Relaxed structures: amorphous B51C49 at 1.772 g/cm³

A learned potential made each cell by melting and quenching, and DFT then relaxed it at 0 K.

A cell of the glass, at a fixed density (B50C48), relaxed in r2SCAN+rVV10:
98
Lattice="10.1535 0 0 0 10.1535 0 0 0 10.1535" pbc="T T T"
B 9.474 1.709 0.004
C 4.862 8.17 0.132
B 6.181 2.593 0.232
B 3.402 0.651 0.348
B 8.273 6.195 0.297
B 1.982 1.714 0.617
B 5.633 6.527 0.599
C 9.716 5.96 0.969
B 5.319 9.252 1.151
C 7.042 6.404 1.278
C 4.379 7.228 1.284
C 9.109 2.226 1.544
B 4.177 4.963 1.526
C 4.32 0.289 1.573
C 0.056 4.82 1.614
B 2.756 6.96 1.617
C 6.332 2.205 1.73
B 0.119 7.261 1.658
C 1.546 7.932 1.704
C 6.789 9.098 1.739
B 7.727 1.446 1.773
B 2.634 0.369 1.914
B 7.551 7.723 1.914
C 1.53 9.351 1.914
B 0.285 1.459 2.001
B 9.148 3.729 1.989
C 7.763 10.076 1.961
C 0.313 10.085 2.075
C 1.883 1.913 2.211
B 1.502 4.533 2.216
C 2.785 5.478 2.193
B 5.108 1.429 2.308
B 6.902 5.261 2.288
B 9.137 9.429 2.26
C 9.026 7.888 2.461
B 6.531 3.492 2.584
C 5.409 4.696 2.564
B 4.357 7.814 2.8
B 4.014 9.457 2.939
C 1.857 3.143 2.962
C 7.956 4.24 2.972
B 3.224 5.744 3.749
C 4.629 1.498 3.767
B 5.428 5.631 3.828
B 9.178 7.604 3.919
B 5.465 3.817 3.969
C 4.487 6.866 4.064
C 4.246 0.175 4.181
B 7.766 5.219 4.235
B 7.227 3.499 4.328
C 4.697 2.635 4.546
B 2.126 3.476 4.525
C 2.8 4.835 4.89
C 6.348 4.867 4.912
B 8.67 6.327 5.012
C 7.956 2.427 5.223
B 9.342 2.136 5.341
C 9.377 7.672 5.313
B 4.538 7.331 5.62
C 4.314 10 5.562
C 1.73 2.478 5.717
C 0.504 1.837 5.946
B 4.468 2.586 6.05
B 3.602 4.938 6.214
C 4.535 8.79 6.254
B 5.861 5.173 6.374
B 8.866 6.997 6.507
B 4.357 1.008 6.551
B 7.582 1.774 6.586
C 4.684 6.184 6.694
B 2.887 2.343 6.802
B 5.836 1.741 6.993
C 3.848 3.674 7.012
B 0.303 0.907 7.225
C 6.418 4.451 7.635
C 9.354 10.001 7.589
C 8.457 1.023 7.776
B 6.768 2.978 7.824
B 4.891 9.115 7.781
C 5.073 0.579 8.001
B 4.986 3.576 8.045
C 8.627 7.183 7.988
B 9.08 8.603 7.985
C 2.575 1.619 8.165
B 4.814 6.586 8.237
C 1.212 1.306 8.442
C 6.759 5.456 8.681
B 3.673 0.666 8.792
B 5.646 1.893 8.764
C 7.926 6.324 8.933
C 4.774 8.022 8.881
C 8.331 1.601 9.064
C 7.146 2.418 9.25
C 5.54 5.65 9.481
C 4.692 2.983 9.571
B 3.326 2.164 9.684
C 0.787 1.494 9.772
B 4.716 4.459 10.115

A cell of the glass, at a fixed density (B52C50), relaxed in r2SCAN+rVV10:
102
Lattice="10.29 0 0 0 10.29 0 0 0 10.29" pbc="T T T"
C 4.483 8.979 0.003
C 5.965 3.471 0.136
C 4.046 0.154 0.186
B 10.183 7.803 0.179
B 1.889 2.912 0.267
C 9.558 1.378 0.415
C 5.197 6.042 0.572
C 9.731 10.277 0.709
B 7.339 1.893 0.787
B 5.959 4.761 0.957
C 9.473 4.182 1.328
B 9.034 2.484 1.399
B 4.723 8.379 1.408
C 9.416 7.67 1.489
C 5.187 6.962 1.628
C 1.588 2.772 1.751
B 9.173 9.27 1.795
B 3.868 0.388 1.9
B 8.405 5.215 1.94
B 0.369 3.615 2.191
C 7.788 2.091 2.341
C 6.857 4.733 2.259
C 8.801 6.69 2.328
C 4.499 9.42 2.453
C 2.336 2.381 2.899
C 3.353 1.366 3.015
B 7.353 3.423 3.039
C 5.575 6.718 3.007
C 8.477 9.747 3.051
C 6.356 5.631 3.304
B 8.164 0.935 3.423
C 0.586 3.834 3.677
B 8.53 7.253 3.723
C 4.757 9.153 3.799
C 1.818 3.161 4.031
B 5.347 7.751 4.138
C 8.448 8.77 4.068
C 3.767 1.062 4.391
C 7.56 3.786 4.549
C 10.174 4.567 4.584
B 8.69 4.905 4.647
B 6.803 5.176 4.757
C 4.44 10.137 4.77
C 8.257 1.264 4.975
C 2.421 3.242 5.283
C 8.4 9.123 5.439
B 3.395 2.071 5.536
B 8.118 2.694 5.554
B 8.253 6.32 5.555
C 5.713 7.362 5.619
C 8.437 0.186 5.885
B 0.484 4.884 5.952
C 6.421 6.096 5.97
C 1.912 4.228 6.236
B 8.38 7.858 6.307
B 4.668 9.665 6.252
C 5.348 8.248 6.634
C 9.666 5.639 6.825
C 3.67 1.741 7.035
C 8.585 3.022 7.045
C 3.863 0.347 7.223
B 8.612 0.411 7.422
B 8.669 4.556 7.386
C 2.503 4.32 7.508
B 6.37 5.796 7.508
B 9.864 6.859 7.808
C 8.585 7.848 7.894
C 8.728 1.864 8.004
B 3.226 2.913 7.98
B 5.692 7.502 8.112
B 3.12 9.617 8.089
B 7.436 6.913 8.305
B 2.192 8.245 8.334
C 7.505 5.28 8.376
B 8.357 9.34 8.376
B 1.16 6.88 8.568
B 1.685 5.163 8.663
B 3.42 4.817 8.834
B 4.265 8.227 8.849
B 7.528 1.861 9.113
B 9.839 1.824 9.208
B 2.409 1.906 9.224
C 0.947 2.45 9.169
B 1.775 9.657 9.286
C 2.875 0.429 9.544
B 0.697 3.938 9.531
B 8.128 4.43 9.512
B 4.355 6.294 9.461
B 6.025 8.62 9.452
C 7.273 9.555 9.633
B 3.481 3.215 9.784
C 6.815 0.733 9.919
C 7.284 3.154 9.908
B 0.25 9.445 9.932
B 2.506 6.156 9.952
B 1.532 7.969 9.991
B 5.27 1.138 10.156
C 4.882 2.642 10.175
C 9.565 4.31 10.192
B 2.292 4.563 10.213
B 3.265 7.772 10.173
B 8.811 9.159 10.226

A cell of the glass, at a fixed density (B50C48), relaxed in r2SCAN+rVV10:
98
Lattice="10.1535 0 0 0 10.1535 0 0 0 10.1535" pbc="T T T"
C 4.63 8.53 0.006
B 8.62 2.893 0.057
C 6.714 6.84 0.094
C 0.734 7.65 0.086
C 3.689 5.335 0.18
C 9.676 1.792 0.506
C 6.499 4.409 0.581
B 8.08 7.391 0.717
B 1.47 6.489 0.876
C 7.767 3.831 1
B 5.973 5.801 1.314
C 4.351 5.898 1.343
B 4.835 8.716 1.389
C 9.965 1.874 1.855
C 8.363 4.176 2.202
C 3.563 6.432 2.373
B 8.056 7.326 2.353
B 2.001 6.316 2.515
B 9.557 3.268 2.597
C 6.713 6.31 2.751
C 5.145 8.679 2.835
B 0.589 1.136 2.943
B 7.993 5.412 3.11
B 6.55 7.89 3.163
B 4.031 7.537 3.286
C 0.355 3.926 3.612
B 8.361 8.323 3.619
C 1.678 1.926 3.757
C 0.299 9.984 3.755
C 1.525 3.325 4.026
C 1.32 6.319 3.975
C 1.535 9.287 3.992
B 4.645 9.583 4.029
B 0.042 5.365 4.104
B 2.934 10.013 4.089
B 6.303 6.575 4.318
B 1.835 7.794 4.269
C 9.18 9.451 4.259
C 2.794 1.311 4.375
C 8.695 5.472 4.657
C 3.358 7.717 4.706
C 7.181 7.896 4.701
B 2.669 4.085 4.773
C 4.043 3.483 5.022
B 3.688 6.291 5.003
B 4.005 1.997 5.078
C 2.26 5.557 5.098
B 1.672 0.363 5.22
B 5.36 4.179 5.231
C 5.249 5.836 5.2
B 7.852 4.354 5.278
B 8.241 6.823 5.341
B 3.791 9.027 5.355
B 5.678 9.87 5.427
C 6.748 3.521 5.658
C 6.988 9.021 5.724
B 8.619 9.686 5.668
C 5.18 1.248 5.834
B 6.373 2.178 6.36
B 1.896 6.066 6.525
B 4.93 5.614 6.586
B 9.846 8.265 6.649
B 0.854 0.441 6.753
C 8.506 7.365 6.774
C 3.839 9.503 6.788
C 4.885 0.263 6.954
C 9.622 9.93 6.952
C 0.877 7.225 7.095
B 7.313 8.365 7.097
C 2.77 5.462 7.659
B 9.557 6.71 7.742
C 6.819 1.606 7.793
C 4.145 5.278 7.789
C 3.091 8.962 7.869
B 6.111 0.228 7.963
B 1.84 8.039 8.024
B 8.307 1.6 8.198
C 1.334 0.993 8.28
B 1.283 2.429 8.423
C 9.108 0.188 8.455
C 6.808 9.002 8.486
B 6.865 3.03 8.635
C 0.878 3.79 8.617
C 8.429 3.089 8.653
B 1.975 9.783 8.681
B 9.57 4.201 8.762
B 1.914 4.885 8.812
C 9.063 5.718 8.824
B 8.341 9.065 8.927
B 4.631 4.744 9.184
B 10.127 0.954 9.322
B 3.334 8.618 9.381
C 5.922 3.95 9.521
B 7.891 6.255 9.516
B 6.032 8.1 9.544
C 1.697 8.501 9.588
B 9.373 7.675 9.775
C 2.325 5.521 10.142

A cell of the glass, at a fixed density (B52C50), relaxed in r2SCAN+rVV10:
102
Lattice="10.29 0 0 0 10.29 0 0 0 10.29" pbc="T T T"
B 5.239 0.968 0.001
B 5.532 5.552 0.04
C 0.896 7.017 0.159
C 9.092 0.427 0.288
C 9.684 4.048 0.254
B 2.802 4.9 0.337
B 5.526 8.476 0.309
B 5.149 3.497 0.466
C 0.199 0.415 0.563
C 4.331 4.889 0.723
B 7.06 3.881 0.937
B 7.59 6.792 0.91
C 8.221 9.773 0.889
C 3.058 0.927 1.118
C 6.827 5.435 1.066
C 4.533 0.856 1.376
B 0.835 6.235 1.44
B 0.063 4.617 1.503
C 1.774 4.984 1.583
C 0.722 10.08 1.72
C 5.124 8.468 1.815
C 5.934 3.178 1.862
B 5.456 5.86 1.862
B 2.185 0.092 2.101
B 4.72 4.274 2.233
B 8.623 7.159 2.175
B 8.712 9.097 2.171
B 5.384 1.743 2.325
B 4.955 9.958 2.303
C 9.898 6.25 2.392
B 6.536 4.572 2.511
C 5.537 7.33 2.49
C 10.146 9.345 2.568
B 9.539 4.751 2.93
B 2.252 4.653 3.119
C 3.698 4.233 3.348
C 8.05 8.062 3.368
C 5.426 0.704 3.488
C 2.719 10.039 3.49
B 6.617 7.485 3.674
B 0.223 6.278 3.883
B 0.463 8.832 3.863
B 7.261 4.499 4.059
B 3.933 0.486 4.166
C 8.76 4.366 4.28
C 1.204 5.066 4.373
C 1.832 9.323 4.353
B 6.318 0.162 4.462
B 4.472 4.179 4.625
C 8.926 8.278 4.591
B 10.124 4.433 4.657
C 10.112 7.466 4.792
C 6.174 7.127 5.131
C 6.04 4.506 5.159
C 3.732 0.978 5.633
B 8.44 9.36 5.614
C 6.91 9.861 5.601
C 3.8 3.601 5.822
C 5.776 5.937 5.763
B 1.992 9.417 5.848
B 1.745 5.248 5.886
B 6.078 8.47 5.944
B 5.96 3.374 6.196
B 0.505 7.48 6.187
C 2.771 0.333 6.356
C 2.801 4.346 6.51
B 6.916 0.921 6.55
B 4.244 2.238 6.553
C 9.169 10.203 6.69
C 1.127 6.23 6.929
C 1.048 8.77 6.909
C 5.943 2.111 6.958
C 8.352 0.949 7.111
B 5.052 5.971 7.171
C 5.488 8.479 7.316
B 0.257 10.041 7.355
B 2.261 1.143 7.543
B 3.719 5.135 7.704
C 3.244 2.286 7.837
B 1.236 7.607 7.786
C 8.789 1.971 8.032
B 2.616 3.694 7.958
C 5.229 7.256 7.991
C 0.915 0.837 8.226
B 1.591 5.906 8.366
B 5.63 9.386 8.415
B 10.249 2.044 8.48
B 6.257 2.459 8.535
C 7.765 2.628 8.902
C 2.581 4.884 8.992
C 1.04 7.262 9.245
B 3.629 2.073 9.264
B 5.765 6.909 9.383
B 8.744 1.59 9.63
B 10.251 3.135 9.639
C 5.144 2.392 9.652
C 5.764 9.913 9.748
B 1.191 1.008 9.81
C 6.925 7.706 10.145
B 8.269 3.452 10.168
C 2.597 1.513 10.251
B 7.13 9.229 10.257

A cell of the glass, at a fixed density (B50C48), relaxed in r2SCAN+rVV10:
98
Lattice="10.1535 0 0 0 10.1535 0 0 0 10.1535" pbc="T T T"
B 1.167 9.926 0.016
C 9.768 2.54 0.188
B 1.122 2.144 0.331
B 2.292 7.795 0.525
B 2.983 5.184 0.879
C 0.997 8.759 0.896
C 4.718 2.844 1.104
B 7.96 10.147 1.111
C 1.931 4.069 1.334
B 4.682 4.514 1.342
C 2.417 6.546 1.375
B 6.133 2.691 1.452
C 2.032 2.641 1.607
B 8.965 2.718 1.581
C 0.754 4.776 1.651
B 9.826 8.108 1.663
B 1.025 6.229 1.841
C 8.489 8.853 1.875
C 7.452 2.766 2.019
B 3.55 2.392 2.059
B 7.61 1.154 2.274
B 0.796 1.977 2.441
B 1.298 9.383 2.375
C 9.964 4.397 2.587
B 9.027 0.082 2.728
C 10.13 6.953 2.694
B 2.997 7.177 2.705
B 5.064 5.439 2.758
B 7.505 8.238 2.826
C 0.497 0.485 2.857
C 9.874 3.024 2.944
C 4.307 6.669 3.234
B 9.392 5.709 3.349
C 2.157 8.399 3.318
B 6.375 0.637 3.386
B 7.12 3.66 3.422
C 6.443 5.037 3.379
C 3.861 1.909 3.497
C 7.905 0.534 3.844
C 5.062 1.275 3.78
B 0.594 7.881 3.813
C 6.685 7.776 3.916
B 5.073 7.699 4.003
B 7.271 6.171 4.056
B 1.044 0.891 4.335
C 2.863 9.131 4.299
B 5.219 10.02 4.322
B 9.353 2.947 4.428
B 2.752 1.722 4.547
B 6.927 9.471 4.584
C 7.796 3.136 4.749
C 8.698 5.76 4.737
C 4.224 8.886 4.678
C 2.226 0.111 4.935
B 8.301 1.614 4.913
B 1.362 2.526 4.974
C 9.964 8.239 5.073
B 10.067 1.697 5.475
B 8.52 4.353 5.541
C 0.274 3.351 5.588
B 9.027 7.067 5.578
B 9.625 9.498 5.68
C 3.064 0.676 5.947
B 4.347 9.976 5.966
C 9.144 0.696 6.197
C 6.843 9.629 6.34
B 2.607 2.023 6.414
B 7.685 0.813 6.709
C 8.253 7.127 6.893
C 5.451 9.967 6.972
B 0.549 3.291 7.135
C 8.29 4.122 7.215
B 7.342 8.304 7.164
C 1.96 2.756 7.506
B 7.829 5.861 7.552
C 6.817 1.857 7.663
B 6.914 3.417 7.7
B 5.413 1.198 7.841
C 9.343 3.419 7.948
B 5.142 9.098 8.211
C 5.975 4.431 8.414
C 6.547 5.748 8.401
B 2.554 1.866 8.542
C 6.404 8.202 8.513
C 4.17 1.556 8.803
C 5.905 6.858 8.932
B 7.727 1.646 8.974
C 8.976 2.635 9.148
C 3.863 9.094 9.075
C 4.867 4.187 9.207
B 7.123 9.265 9.247
B 3.325 0.373 9.325
B 4.552 6.711 9.64
C 1.835 0.932 9.654
B 4.539 2.776 9.681
C 3.52 7.931 9.725
C 7.686 0.316 9.784
C 4.301 5.226 10.083

A cell of the glass, at a fixed density (B52C50), relaxed in r2SCAN+rVV10:
102
Lattice="10.29 0 0 0 10.29 0 0 0 10.29" pbc="T T T"
C 6.39 1.619 0.151
B 7.171 8.615 0.246
C 1.687 0.818 0.261
C 9.64 2.142 0.325
B 7.85 6.973 0.296
B 8.933 8.45 0.276
B 0.291 7.782 0.386
C 2.894 3.345 0.469
B 4.899 1.569 0.643
C 0.467 4.678 0.848
C 4.174 2.962 0.915
C 7.042 2.648 0.953
C 4.187 0.092 1.084
B 0.612 1.61 1.134
B 9.461 6.785 1.096
B 8.566 2.739 1.226
B 2.062 4.503 1.192
B 2.648 0.061 1.291
B 6.942 7.709 1.695
B 6.452 1.242 1.799
C 4.936 3.768 1.812
B 7.92 9.183 1.819
C 6.319 3.47 1.925
B 9.774 4.852 2.08
B 9.811 8.273 2.095
B 4.86 0.738 2.321
C 7.653 0.354 2.388
C 2.691 5.139 2.439
C 8.833 3.648 2.561
C 1.898 9.991 2.6
B 6.749 6.566 2.724
B 0.943 1.166 2.783
B 7.351 4.221 2.833
B 4.127 4.673 2.774
B 9.659 6.62 2.825
B 0.431 9.567 2.782
B 8.386 7.92 3.104
C 8.57 0.94 3.21
C 9.894 0.376 3.544
C 2.162 5.794 3.544
B 2.58 0.572 3.638
C 4.034 1.176 3.574
B 8.806 2.485 3.719
C 7.094 5.488 3.731
B 0.836 6.637 3.799
B 8.305 6.468 4.004
C 4.417 4.965 4.285
C 4.123 2.245 4.429
C 1.684 1.497 4.529
B 5.739 5.825 4.528
B 0.226 1.334 4.579
C 3.087 5.659 4.733
C 8.327 7.81 4.847
B 4.797 3.513 4.916
C 0.791 7.606 5.04
C 9.374 2.369 5.18
B 2.733 2.323 5.298
C 5.804 7.025 5.525
B 9.715 8.271 5.512
B 3.27 7.067 5.579
C 2.067 8.042 5.655
B 7.095 7.902 5.837
C 2.275 5.423 5.969
C 5.64 3.46 6.167
C 4.659 7.427 6.179
B 1.386 6.65 6.359
C 9.388 2.373 6.511
C 2.412 2.947 6.686
B 2.115 9.153 6.789
C 9.741 9.253 6.789
C 2.222 4.326 6.911
C 6.417 3.515 7.112
C 7.16 8.759 7.197
C 0.754 9.821 7.176
B 4.724 8.468 7.347
B 8.393 9.682 7.489
C 3.454 9.326 7.644
B 8.505 2.118 7.817
C 0.81 6.959 7.79
B 0.015 2.222 7.874
B 1.791 2.161 7.959
C 0.798 0.694 8.139
B 7.564 3.559 8.076
B 0.242 8.371 8.106
C 6.083 8.786 8.072
B 1.45 4.61 8.24
C 8.146 0.65 8.447
C 0.959 5.971 8.776
C 3.508 10.122 8.778
C 0.954 3.26 8.863
B 2.291 0.79 9.028
C 7.719 4.745 8.988
B 9.382 1.405 9.162
B 6.952 0.527 9.438
C 6.125 9.404 9.48
B 0.649 0.017 9.631
C 0.067 8.849 9.63
C 7.69 5.778 9.665
B 2.09 2.398 9.828
B 4.648 9.932 9.916
B 0.214 3.406 10.24
B 0.515 6.01 10.25
